Relaxed structures from a DFT study of interstitial H in amorphous In-Sn-Zn oxide (In:Sn:Zn = 3:1:2)

They can include metastable forms and reference structures, such as a clean host or a free molecule. Learned potentials proposed many of the starting structures, and made any amorphous part.

A periodic cell (HIn30O85Sn10Zn20, charge +1), relaxed in HSE06:
146
Lattice="12.2497 0 0 0 12.2497 0 0 0 12.2497" pbc="T T T"
In 2.139 6.281 0.067
O 9.413 5.812 0.246
O 2.345 8.431 0.179
O 5.343 8.528 0.246
In 11.384 6.467 0.267
O 9.921 11.158 0.398
In 5.253 6.296 0.631
In 7.46 12.189 0.706
O 8.906 1.479 0.807
In 9.582 3.537 0.796
O 5.432 4.104 0.803
O 8.125 8.548 0.944
Sn 9.968 9.278 1.164
O 2.5 11.53 1.227
O 4.215 1.576 1.426
O 5.505 11.427 1.363
O 1.444 2.49 1.476
In 3.475 3.469 1.481
O 0.57 5.579 1.597
O 3.479 5.946 1.633
In 10.629 0.724 1.722
Zn 8.354 6.568 1.73
O 10.791 7.607 1.946
In 2.035 9.601 1.852
Zn 5.423 9.575 1.884
O 10.993 2.806 2.273
O 6.462 6.239 2.319
O 12.241 11.792 2.257
Zn 6.657 4.15 2.361
O 8.571 4.4 2.433
In 1.631 0.724 2.702
Sn 0.441 3.862 2.697
O 3.777 9.222 2.889
O 7.435 12.149 2.915
In 5.274 0.572 3.025
O 9.783 9.979 3.061
O 5.957 2.611 3.376
O 2.578 4.1 3.357
O 0.638 9.269 3.377
Zn 11.854 7.524 3.505
In 3.095 6.107 3.631
O 8.728 6.859 3.749
O 6.407 9.102 3.671
H 9.397 7.556 3.82
Zn 7.966 10.349 3.777
O 10.287 0.476 3.948
O 3.295 1.034 3.923
O 0.77 2.3 4.037
In 11.498 10.892 4.04
O 11.461 4.544 4.335
O 1.268 6.723 4.322
In 6.571 7.025 4.257
In 9.253 4.744 4.396
Zn 8.401 0.616 4.489
O 4.48 7.214 4.709
Sn 4.636 9.355 4.729
O 5.034 11.419 4.739
In 11.107 2.195 4.838
O 6.891 4.935 4.869
O 0.923 11.883 4.894
Zn 1.647 8.531 4.962
In 2.532 2.577 5.234
O 9.124 2.771 5.215
O 10.928 7.792 5.237
Sn 6.137 3.081 5.251
Zn 3.023 11.849 5.263
O 2.85 9.893 5.457
O 8.13 11.057 5.627
Zn 0.367 5.542 5.672
O 6.89 1.246 5.772
O 4.357 3.306 6.01
O 1.916 4.34 6.183
Zn 9.195 7.548 6.171
O 7.228 7.632 6.302
O 9.172 5.564 6.384
O 11.377 10.721 6.426
In 6.174 11.565 6.542
O 2.436 0.911 6.7
O 12.05 1.921 6.713
O 5.045 9.565 6.753
O 1.482 8.055 6.899
In 11.747 8.713 6.896
Sn 0.62 12.166 6.865
Zn 3.626 4.961 7
In 7.085 5.599 7.001
In 8.397 2.123 7.171
O 6.781 3.488 7.155
O 9.773 0.632 7.423
Zn 3.077 9.381 7.454
In 9.29 10.861 7.476
O 12.145 5.61 7.608
O 5.093 5.961 7.638
O 9.733 8.694 7.71
Zn 6.47 8.797 7.849
Zn 1.127 3.948 7.917
Zn 10.266 5.134 7.888
O 1.989 10.975 8.064
O 5.016 0.31 8.201
O 7.231 10.681 8.208
O 9.745 3.275 8.435
In 5.468 2.455 8.465
Sn 11.123 1.789 8.555
O 2.487 5.257 8.709
O 0.106 0.259 8.81
O 3.403 2.564 8.787
In 1.32 6.956 8.828
In 2.946 0.495 8.892
O 7.299 1.484 8.989
O 7.495 5.635 9.014
O 12.099 8.496 9.001
O 2.651 8.599 9.323
O 0.249 3.126 9.463
Zn 1.153 9.959 9.539
In 5.553 6.215 9.648
O 10.017 10.522 9.588
O 10.266 6.047 9.711
O 5.783 8.409 9.737
Sn 10.268 8.523 9.767
In 6.324 11.816 9.81
O 5.43 3.928 10.049
O 10.092 1.159 10.194
Zn 8.584 2.32 10.159
In 3.378 4.114 10.17
Zn 11.682 4.774 10.216
O 8.484 7.911 10.263
O 4.325 11.023 10.603
Sn 8.506 5.756 10.687
O 0.605 6.286 10.891
In 3.896 8.936 10.938
Sn 10.888 11.736 10.906
O 2.442 0.969 10.975
O 3.967 6.314 11.074
O 0.302 10.642 11.062
O 8.176 3.767 11.33
Sn 7.074 8.704 11.417
O 7.3 10.707 11.351
O 6.157 1.044 11.514
O 6.807 6.502 11.515
Zn 6.24 3.033 11.637
In 0.765 2.574 11.668
O 10.806 8.43 11.727
O 11.361 3.924 11.927
O 2.375 4.045 11.904
Zn 1.312 11.93 12.012
O 11.926 0.833 12.103
In 4.181 0.156 12.198

A periodic cell (HIn30O85Sn10Zn20, charge +1), relaxed in r2SCAN:
146
Lattice="12.2497 0 0 0 12.2497 0 0 0 12.2497" pbc="T T T"
In 2.147 6.28 0.084
O 2.291 8.437 0.175
O 9.388 5.888 0.277
In 11.407 6.311 0.268
O 5.32 8.568 0.262
O 9.951 11.145 0.373
In 5.256 6.305 0.63
In 7.444 12.213 0.709
O 8.907 1.477 0.799
In 9.568 3.531 0.781
O 5.431 4.086 0.763
O 8.139 8.571 0.962
Sn 9.954 9.317 1.233
O 2.522 11.47 1.241
O 5.494 11.427 1.362
O 4.109 1.531 1.487
O 1.436 2.493 1.477
In 3.489 3.48 1.502
O 0.598 5.554 1.629
O 3.492 5.908 1.647
In 10.652 0.733 1.706
O 10.929 7.67 1.83
Zn 8.433 6.585 1.885
In 2.01 9.557 1.902
Zn 5.408 9.586 1.916
O 11.008 2.82 2.229
O 0.044 11.81 2.231
Zn 6.638 4.162 2.347
O 6.477 6.238 2.289
O 8.549 4.37 2.406
In 1.719 0.737 2.694
Sn 0.461 3.848 2.746
O 3.766 9.145 2.907
O 7.436 12.17 2.923
In 5.276 0.567 3.055
O 9.799 10.023 3.11
O 5.869 2.649 3.361
O 2.622 4.06 3.408
O 0.594 9.271 3.43
Zn 11.794 7.514 3.499
O 6.41 9.124 3.65
In 3.151 6.082 3.669
Zn 7.962 10.348 3.783
O 10.315 0.504 3.943
O 8.76 6.839 3.863
O 3.324 1.035 4.004
In 11.535 10.945 4.05
O 0.784 2.265 4.061
In 6.653 7.035 4.23
O 1.301 6.709 4.266
O 11.466 4.497 4.375
In 9.227 4.771 4.373
Zn 8.421 0.657 4.474
O 4.543 7.186 4.749
O 5.026 11.383 4.738
Sn 4.64 9.31 4.756
In 11.119 2.221 4.889
O 6.825 4.927 4.856
O 0.947 11.902 4.939
Zn 1.666 8.479 4.952
O 9.106 2.758 5.186
In 2.524 2.57 5.298
Sn 6.099 3.094 5.253
O 11.18 7.471 5.339
Zn 3.029 11.83 5.311
O 2.834 9.87 5.472
O 8.143 11.088 5.601
O 6.865 1.251 5.744
Zn 0.285 5.659 5.69
Zn 9.241 7.491 5.824
O 4.362 3.22 6.193
O 1.916 4.396 6.169
O 7.268 7.679 6.298
O 9.164 5.537 6.387
O 11.379 10.703 6.419
In 6.178 11.558 6.529
O 2.449 0.882 6.773
O 12.102 1.947 6.781
O 5.036 9.553 6.786
O 1.548 7.987 6.907
In 11.805 8.699 6.872
Sn 0.628 12.156 6.924
Zn 3.604 5.035 6.981
In 7.094 5.644 6.979
In 8.384 2.138 7.15
O 6.807 3.525 7.15
O 9.788 0.655 7.374
In 9.304 10.853 7.423
Zn 3.091 9.345 7.463
O 5.081 6.011 7.608
O 9.741 8.634 7.565
O 12.149 5.547 7.699
Zn 6.515 8.79 7.826
Zn 1.14 3.896 7.893
Zn 10.239 5.16 7.88
O 1.958 10.937 8.101
O 5.029 0.291 8.158
O 7.26 10.676 8.196
In 5.396 2.474 8.356
O 9.721 3.304 8.467
Sn 11.091 1.798 8.583
O 2.507 5.211 8.711
In 1.348 6.922 8.833
O 12.226 0.173 8.894
O 3.372 2.473 8.901
In 3.012 0.385 8.996
O 7.262 1.508 8.964
O 7.513 5.707 9.004
O 12.118 8.488 8.987
O 2.65 8.591 9.333
O 0.257 3.096 9.478
O 10.012 10.465 9.519
In 5.542 6.245 9.627
Sn 10.217 8.429 9.577
Zn 1.157 9.936 9.57
O 10.263 6.129 9.707
O 5.789 8.456 9.733
In 6.352 11.859 9.779
O 5.451 3.961 9.987
Zn 8.53 2.379 10.117
Zn 11.705 4.796 10.113
O 9.991 1.154 10.185
In 3.399 4.096 10.194
O 8.515 7.942 10.352
O 4.263 11.077 10.529
Sn 8.488 5.787 10.71
Sn 10.874 11.732 10.811
O 0.609 6.286 10.886
In 3.891 8.945 10.943
O 2.362 0.912 11.049
O 3.956 6.356 11.074
O 0.258 10.522 11.134
O 8.165 3.797 11.329
O 7.292 10.747 11.344
Sn 7.059 8.742 11.436
O 6.117 1.066 11.518
O 6.778 6.539 11.496
H 11.735 9.114 11.534
Zn 6.224 3.04 11.581
O 10.929 8.522 11.622
In 0.771 2.569 11.66
O 11.341 4.004 11.879
O 2.368 4.057 11.919
O 11.894 0.818 12.045
Zn 1.236 11.875 12.114
In 4.151 0.153 12.207

A periodic cell (HIn30O85Sn10Zn20, charge +1), relaxed in HSE06:
146
Lattice="12.2497 0 0 0 12.2497 0 0 0 12.2497" pbc="T T T"
In 2.151 6.288 0.068
O 2.322 8.43 0.178
O 9.392 5.886 0.286
In 11.405 6.309 0.279
O 5.342 8.558 0.269
O 10.019 11.138 0.38
In 5.263 6.296 0.637
In 7.444 12.23 0.73
O 8.936 1.458 0.802
In 9.563 3.525 0.791
O 5.413 4.073 0.803
O 8.157 8.579 0.962
Sn 9.964 9.32 1.23
O 2.515 11.453 1.163
O 1.415 2.537 1.439
O 5.495 11.458 1.383
O 3.997 1.507 1.51
In 3.464 3.492 1.471
O 0.593 5.541 1.615
O 3.486 5.926 1.631
In 10.698 0.744 1.69
O 10.937 7.684 1.821
Zn 8.427 6.578 1.895
In 2.03 9.57 1.882
Zn 5.419 9.6 1.914
O 11.018 2.826 2.201
O 6.472 6.228 2.298
O 0.096 11.877 2.256
Zn 6.631 4.154 2.385
O 8.547 4.347 2.415
In 1.806 0.783 2.574
Sn 0.452 3.851 2.74
O 3.775 9.218 2.908
O 7.438 12.162 2.926
In 5.261 0.557 3.071
O 9.828 10.028 3.101
O 5.889 2.601 3.374
O 2.598 4.074 3.369
O 0.615 9.29 3.403
Zn 11.792 7.548 3.502
In 3.13 6.081 3.646
O 6.416 9.115 3.665
Zn 7.978 10.349 3.794
O 10.323 0.508 3.927
O 8.739 6.805 3.875
O 3.299 1.008 4.006
O 0.786 2.257 4.027
In 11.562 10.973 4.018
In 6.638 7.017 4.239
O 1.302 6.721 4.266
O 11.456 4.482 4.361
In 9.215 4.746 4.38
Zn 8.427 0.658 4.469
O 4.527 7.198 4.701
Sn 4.651 9.323 4.749
O 5.03 11.392 4.754
In 11.133 2.207 4.873
O 6.812 4.893 4.865
Zn 1.659 8.492 4.954
O 0.923 11.86 5.001
O 9.126 2.741 5.198
In 2.494 2.557 5.281
Sn 6.08 3.07 5.26
O 11.166 7.484 5.34
Zn 2.98 11.816 5.3
O 2.854 9.856 5.473
O 8.138 11.09 5.617
Zn 0.279 5.653 5.679
O 6.867 1.253 5.765
Zn 9.226 7.459 5.831
O 4.324 3.258 6.092
O 1.881 4.368 6.167
O 7.248 7.637 6.304
O 9.14 5.509 6.39
O 11.35 10.698 6.465
In 6.179 11.563 6.538
O 2.412 0.896 6.774
O 12.06 1.905 6.772
O 5.048 9.556 6.773
O 1.509 8.023 6.913
In 11.767 8.701 6.879
Sn 0.598 12.14 6.946
Zn 3.602 4.974 6.994
In 7.079 5.617 6.995
In 8.38 2.137 7.152
O 6.776 3.497 7.16
O 9.752 0.649 7.421
In 9.295 10.854 7.436
Zn 3.086 9.359 7.46
O 5.08 5.96 7.644
O 9.718 8.629 7.589
O 12.127 5.561 7.701
Zn 6.514 8.79 7.822
Zn 1.113 3.922 7.895
Zn 10.218 5.159 7.889
O 1.969 10.963 8.107
O 5.036 0.301 8.191
O 7.25 10.683 8.203
In 5.455 2.47 8.444
O 9.717 3.288 8.465
Sn 11.08 1.789 8.581
O 2.48 5.234 8.709
O 3.416 2.539 8.841
In 1.336 6.942 8.819
O 12.22 0.179 8.894
In 3.005 0.461 8.917
O 7.276 1.495 9.001
O 7.518 5.695 9.021
O 12.097 8.479 8.987
O 2.657 8.588 9.338
O 0.238 3.098 9.47
Zn 1.158 9.927 9.544
O 10.009 10.467 9.534
In 5.562 6.247 9.643
Sn 10.206 8.44 9.588
O 10.245 6.128 9.716
O 5.81 8.441 9.749
In 6.348 11.829 9.805
O 5.451 3.961 10.035
Zn 8.562 2.374 10.131
Zn 11.702 4.816 10.112
O 10.026 1.155 10.205
In 3.401 4.127 10.169
O 8.52 7.939 10.377
O 4.352 11.025 10.587
Sn 8.49 5.787 10.726
Sn 10.889 11.728 10.814
O 0.601 6.299 10.9
In 3.909 8.938 10.946
O 2.44 0.907 10.969
O 3.972 6.343 11.077
O 0.261 10.523 11.104
O 8.176 3.797 11.341
O 7.314 10.747 11.376
O 6.786 6.531 11.512
Sn 7.068 8.744 11.451
H 11.726 9.122 11.521
O 6.121 1.073 11.553
In 0.732 2.611 11.65
Zn 6.237 3.055 11.616
O 10.927 8.533 11.618
O 11.32 4.011 11.869
O 2.368 4.057 11.88
O 11.942 0.821 12.019
Zn 1.291 11.89 11.992
In 4.174 0.15 12.198

A periodic cell (HIn30O85Sn10Zn20, charge -1), relaxed in r2SCAN:
146
Lattice="12.2497 0 0 0 12.2497 0 0 0 12.2497" pbc="T T T"
In 2.107 6.279 0.176
In 11.354 6.429 0.22
O 2.346 8.43 0.168
O 5.326 8.552 0.24
O 9.359 5.812 0.291
O 9.885 11.172 0.304
O 8.898 1.468 0.742
In 5.223 6.326 0.671
In 7.478 12.164 0.701
In 9.559 3.533 0.81
O 5.382 4.137 0.817
O 8.115 8.575 0.929
Sn 9.983 9.296 1.102
O 5.535 11.448 1.337
O 2.509 11.567 1.268
O 4.321 1.613 1.4
O 1.422 2.404 1.503
In 3.448 3.445 1.555
O 0.516 5.563 1.611
In 10.578 0.639 1.745
O 3.464 5.984 1.761
Zn 8.47 6.651 1.891
O 10.783 7.607 1.905
In 2.068 9.603 1.851
Zn 5.508 9.596 1.873
O 10.969 2.753 2.251
O 6.495 6.272 2.289
O 12.186 11.663 2.253
Zn 6.613 4.207 2.399
O 8.526 4.322 2.452
Sn 0.407 3.815 2.719
In 1.513 0.639 2.801
O 7.438 0.003 2.932
O 3.842 9.426 2.852
O 9.755 10.123 2.932
In 5.288 0.61 3.035
O 0.704 9.2 3.344
O 5.77 2.721 3.428
O 2.458 4.026 3.372
Zn 11.844 7.487 3.474
O 6.468 9.212 3.621
In 3.165 6.023 3.832
Zn 8.008 10.403 3.75
O 3.257 1.025 3.914
O 8.707 6.854 3.868
O 10.289 0.435 3.993
O 0.705 2.232 4.079
In 11.463 10.711 4.118
In 6.611 7.096 4.226
O 11.448 4.518 4.354
In 9.2 4.801 4.399
O 1.242 6.675 4.372
Zn 8.411 0.667 4.54
O 4.559 7.443 4.668
Sn 4.675 9.463 4.71
O 5.054 11.517 4.761
In 11.069 2.165 4.92
O 6.829 4.96 4.887
O 0.87 11.83 4.912
O 10.949 8.318 5.03
Zn 1.676 8.513 4.961
In 2.519 2.546 5.226
O 9.103 2.799 5.232
H 4.013 5.161 5.2
Sn 6.071 3.135 5.314
Zn 2.998 11.868 5.296
O 2.852 9.939 5.434
O 8.155 11.077 5.614
Zn 0.391 5.426 5.71
Zn 9.201 7.669 5.735
O 6.895 1.299 5.793
O 4.355 3.013 6.313
O 1.792 4.165 6.311
O 7.243 7.746 6.3
O 9.202 5.701 6.354
O 11.403 10.664 6.569
In 6.205 11.622 6.555
O 2.392 0.875 6.757
O 12.074 1.847 6.779
O 5.042 9.676 6.787
Zn 3.597 5.08 6.871
O 1.609 8.102 6.907
In 11.758 8.487 6.919
Sn 0.584 12.102 6.937
In 7.134 5.712 6.987
In 8.381 2.225 7.239
O 6.785 3.586 7.186
O 9.724 0.668 7.426
O 12.006 6.155 7.403
Zn 3.093 9.406 7.443
In 9.341 10.832 7.452
O 5.096 6.007 7.634
O 9.724 8.617 7.665
Zn 10.312 5.279 7.84
Zn 6.489 8.837 7.819
Zn 1.566 3.396 8.051
O 1.953 10.956 8.147
O 4.97 0.346 8.217
O 7.253 10.715 8.21
O 9.854 3.409 8.309
In 5.323 2.501 8.355
Sn 11.063 1.829 8.579
O 2.498 5.22 8.643
In 1.349 6.931 8.805
O 12.227 0.23 8.948
O 3.197 2.542 8.913
In 2.958 0.385 9.031
O 7.227 1.529 8.972
O 7.497 5.603 9.02
O 12.134 8.499 9.042
O 2.674 8.588 9.33
O 0.269 3.109 9.493
In 5.552 6.233 9.636
Zn 1.158 9.898 9.617
O 9.989 10.5 9.566
O 10.286 6.051 9.744
O 5.766 8.445 9.721
Sn 10.25 8.482 9.705
In 6.322 11.854 9.784
O 5.379 3.895 10.014
O 10 1.195 10.206
In 3.358 4.224 10.247
Zn 11.697 4.753 10.176
O 8.461 7.883 10.242
Zn 8.353 2.083 10.431
O 4.257 11.089 10.554
Sn 8.488 5.726 10.707
Sn 10.928 11.759 10.802
O 0.651 6.24 10.877
In 3.895 8.952 10.936
O 2.394 0.951 11.066
O 3.936 6.292 11.097
O 0.308 10.608 11.128
O 7.252 10.709 11.323
O 8.121 3.745 11.361
Sn 7.071 8.696 11.403
O 6.22 1.078 11.494
O 6.755 6.494 11.492
In 0.756 2.559 11.702
Zn 6.155 3.066 11.657
O 10.796 8.398 11.675
O 11.338 3.948 11.913
O 2.354 4.051 11.987
O 11.88 0.827 12.105
Zn 1.245 11.916 12.125
In 4.155 0.159 12.228

A periodic cell (HIn30O85Sn10Zn20, charge -1), relaxed in HSE06:
146
Lattice="12.2497 0 0 0 12.2497 0 0 0 12.2497" pbc="T T T"
In 2.114 6.274 0.17
In 11.358 6.465 0.231
O 2.363 8.419 0.195
O 5.329 8.552 0.243
O 9.38 5.821 0.299
O 9.918 11.169 0.332
In 5.231 6.305 0.666
In 7.456 12.212 0.698
O 8.903 1.466 0.819
In 9.565 3.52 0.807
O 5.391 4.104 0.801
O 8.119 8.587 0.934
Sn 9.975 9.3 1.121
O 2.493 11.54 1.23
O 5.531 11.466 1.346
O 4.214 1.577 1.452
O 1.412 2.437 1.471
In 3.448 3.455 1.521
O 0.515 5.554 1.587
In 10.605 0.666 1.745
O 3.473 5.965 1.746
Zn 8.453 6.628 1.892
O 10.812 7.638 1.902
In 2.076 9.598 1.866
Zn 5.5 9.609 1.879
O 10.985 2.771 2.251
O 6.483 6.252 2.291
O 12.223 11.737 2.275
Zn 6.614 4.183 2.394
O 8.531 4.311 2.443
In 1.586 0.692 2.716
Sn 0.417 3.827 2.711
O 3.841 9.46 2.868
O 7.421 12.233 2.93
In 5.273 0.595 3.046
O 9.788 10.104 2.963
O 2.457 4.022 3.338
O 5.789 2.688 3.429
O 0.696 9.228 3.358
Zn 11.838 7.507 3.493
O 6.467 9.197 3.635
In 3.168 6.004 3.818
Zn 8.012 10.394 3.759
O 3.247 1.007 3.941
O 8.688 6.815 3.871
O 10.291 0.448 3.981
O 0.725 2.228 4.051
In 11.496 10.787 4.082
In 6.602 7.076 4.229
O 11.456 4.507 4.347
In 9.196 4.779 4.393
O 1.269 6.675 4.368
Zn 8.405 0.662 4.509
O 4.557 7.442 4.64
Sn 4.681 9.456 4.715
O 5.05 11.506 4.771
In 11.09 2.172 4.878
O 6.815 4.939 4.89
Zn 1.666 8.508 4.977
O 0.871 11.821 4.957
O 10.951 8.169 5.096
In 2.501 2.526 5.237
O 9.126 2.785 5.222
H 4.039 5.141 5.16
Sn 6.052 3.128 5.306
Zn 2.966 11.845 5.299
O 2.865 9.911 5.449
O 8.147 11.085 5.623
Zn 0.39 5.438 5.718
O 6.884 1.298 5.78
Zn 9.191 7.6 5.754
O 4.351 3.005 6.299
O 1.804 4.162 6.302
O 7.241 7.704 6.311
O 9.18 5.633 6.369
O 11.387 10.654 6.569
In 6.2 11.617 6.555
O 2.369 0.879 6.769
O 12.03 1.837 6.752
O 5.056 9.667 6.778
Zn 3.602 5.067 6.866
O 1.565 8.108 6.928
In 11.731 8.504 6.944
Sn 0.571 12.095 6.944
In 7.12 5.681 7
In 8.37 2.186 7.177
O 6.786 3.563 7.169
O 12.003 6.087 7.449
O 9.707 0.657 7.451
Zn 3.083 9.399 7.452
In 9.33 10.834 7.453
O 5.098 5.976 7.656
O 9.71 8.637 7.704
Zn 6.499 8.845 7.821
Zn 10.274 5.261 7.878
Zn 1.567 3.434 8.062
O 1.965 10.963 8.146
O 4.978 0.36 8.234
O 7.244 10.739 8.215
In 5.329 2.506 8.35
O 9.764 3.346 8.407
Sn 11.07 1.808 8.562
O 2.488 5.235 8.658
In 1.327 6.929 8.808
O 12.245 0.235 8.91
O 3.211 2.563 8.901
In 2.958 0.409 9.001
O 7.227 1.554 8.97
O 7.504 5.632 9.036
O 12.11 8.487 9.055
O 2.665 8.575 9.351
O 0.245 3.112 9.467
In 5.565 6.247 9.644
Zn 1.147 9.897 9.594
O 9.983 10.528 9.581
O 5.776 8.442 9.736
Sn 10.239 8.527 9.728
O 10.269 6.034 9.762
In 6.342 11.893 9.8
O 5.388 3.896 9.998
Zn 8.523 2.359 10.137
O 10.034 1.206 10.209
In 3.38 4.233 10.232
Zn 11.697 4.758 10.203
O 8.468 7.907 10.279
O 4.27 11.071 10.577
Sn 8.491 5.769 10.727
Sn 10.905 11.768 10.836
O 0.638 6.252 10.904
In 3.895 8.965 10.944
O 2.409 0.951 11.032
O 3.955 6.276 11.102
O 0.287 10.624 11.092
O 8.144 3.778 11.346
O 7.259 10.729 11.339
Sn 7.064 8.72 11.418
O 6.139 1.068 11.514
O 6.761 6.51 11.505
Zn 6.2 3.054 11.615
In 0.748 2.562 11.683
O 10.783 8.42 11.686
O 11.329 3.909 11.905
O 2.359 4.045 11.952
O 11.896 0.827 12.1
Zn 1.265 11.914 12.061
In 4.163 0.164 12.222

A periodic cell (HIn30O85Sn10Zn20, charge -1), relaxed in r2SCAN:
146
Lattice="12.2497 0 0 0 12.2497 0 0 0 12.2497" pbc="T T T"
In 2.154 6.295 0.064
In 11.364 6.371 0.236
O 2.373 8.429 0.168
O 9.35 5.795 0.259
O 5.369 8.566 0.257
O 9.868 11.221 0.348
In 5.295 6.319 0.636
In 7.511 12.155 0.688
O 8.884 1.522 0.825
In 9.559 3.572 0.788
O 5.466 4.097 0.78
O 8.28 8.649 0.924
Sn 10.231 9.312 1.145
H 12.064 9.599 1.193
O 2.491 11.487 1.219
O 5.488 11.433 1.339
O 4.107 1.549 1.472
O 1.451 2.537 1.471
In 3.508 3.508 1.492
O 0.614 5.582 1.57
O 3.519 5.911 1.63
In 10.638 0.76 1.697
In 1.78 9.585 1.829
Zn 8.578 6.759 1.914
Zn 5.265 9.603 1.886
O 10.656 7.426 1.965
O 11.017 2.845 2.236
O 6.562 6.288 2.264
O 0.036 11.896 2.287
Zn 6.686 4.213 2.354
O 8.582 4.364 2.462
In 1.73 0.774 2.666
Sn 0.463 3.893 2.725
O 3.619 9.21 2.884
O 7.437 12.132 2.896
In 5.292 0.573 3.022
O 9.834 10.019 3.058
O 5.901 2.648 3.335
O 2.628 4.088 3.394
Zn 11.708 7.532 3.527
In 3.118 6.121 3.634
O 6.352 9.137 3.607
O 0.531 9.263 3.555
Zn 7.997 10.278 3.698
O 10.282 0.527 3.951
O 3.329 1.059 3.983
O 0.785 2.305 4.045
O 8.72 6.888 3.969
In 11.504 10.959 4.055
In 6.63 7.058 4.227
O 1.276 6.716 4.251
O 11.467 4.532 4.36
In 9.234 4.823 4.395
Zn 8.406 0.572 4.473
O 4.518 7.218 4.711
Sn 4.59 9.338 4.71
O 5.008 11.402 4.713
In 11.104 2.258 4.844
O 6.777 4.943 4.855
O 0.937 11.926 4.929
Zn 1.643 8.489 4.973
O 9.11 2.814 5.21
Sn 6.111 3.082 5.23
In 2.518 2.586 5.28
Zn 3.013 11.849 5.284
O 11.169 7.429 5.396
O 2.817 9.893 5.491
O 8.137 11.023 5.569
O 6.883 1.228 5.717
Zn 0.272 5.688 5.69
Zn 9.215 7.513 5.903
O 4.366 3.22 6.154
O 1.916 4.406 6.156
O 7.23 7.678 6.339
O 9.142 5.541 6.418
O 11.379 10.703 6.418
In 6.178 11.532 6.502
O 2.447 0.901 6.75
O 12.079 1.974 6.74
O 5.038 9.56 6.753
O 1.552 7.982 6.91
In 11.795 8.699 6.892
Sn 0.627 12.167 6.9
Zn 3.601 5.022 6.968
In 7.074 5.634 6.977
In 8.394 2.127 7.131
O 6.801 3.502 7.129
O 9.78 0.628 7.374
In 9.3 10.822 7.435
Zn 3.094 9.356 7.463
O 5.068 5.996 7.612
O 9.753 8.645 7.605
O 12.15 5.544 7.689
Zn 6.494 8.79 7.85
Zn 1.133 3.909 7.879
Zn 10.242 5.156 7.885
O 5.019 0.293 8.138
O 1.966 10.942 8.089
O 7.247 10.682 8.183
In 5.404 2.467 8.356
O 9.717 3.29 8.449
Sn 11.1 1.803 8.556
O 2.513 5.216 8.694
O 0.036 0.228 8.839
In 1.351 6.926 8.841
O 7.267 1.493 8.947
O 3.365 2.494 8.85
In 2.987 0.406 8.968
O 7.479 5.606 9.006
O 12.127 8.485 8.983
O 2.666 8.595 9.329
O 0.259 3.106 9.462
O 10.013 10.478 9.542
In 5.547 6.251 9.629
Zn 1.159 9.922 9.58
O 10.255 6.079 9.693
Sn 10.257 8.448 9.695
O 5.769 8.455 9.739
In 6.334 11.855 9.767
O 5.444 3.926 9.997
Zn 8.539 2.362 10.104
Zn 11.704 4.792 10.125
O 10.019 1.162 10.169
In 3.397 4.097 10.176
O 8.428 7.929 10.165
O 4.258 11.089 10.519
Sn 8.487 5.769 10.687
O 0.642 6.255 10.846
Sn 10.862 11.741 10.85
In 3.922 8.954 10.939
O 2.398 0.973 11.027
O 3.98 6.325 11.073
O 0.283 10.646 11.057
O 8.15 3.767 11.307
O 7.275 10.74 11.309
O 6.132 1.052 11.514
O 6.795 6.545 11.483
Sn 7.138 8.73 11.458
Zn 6.24 3.027 11.595
O 10.796 8.291 11.637
In 0.769 2.601 11.662
O 11.349 3.994 11.88
O 2.389 4.064 11.909
O 11.899 0.86 12.066
Zn 1.259 11.928 12.059
In 4.159 0.163 12.196
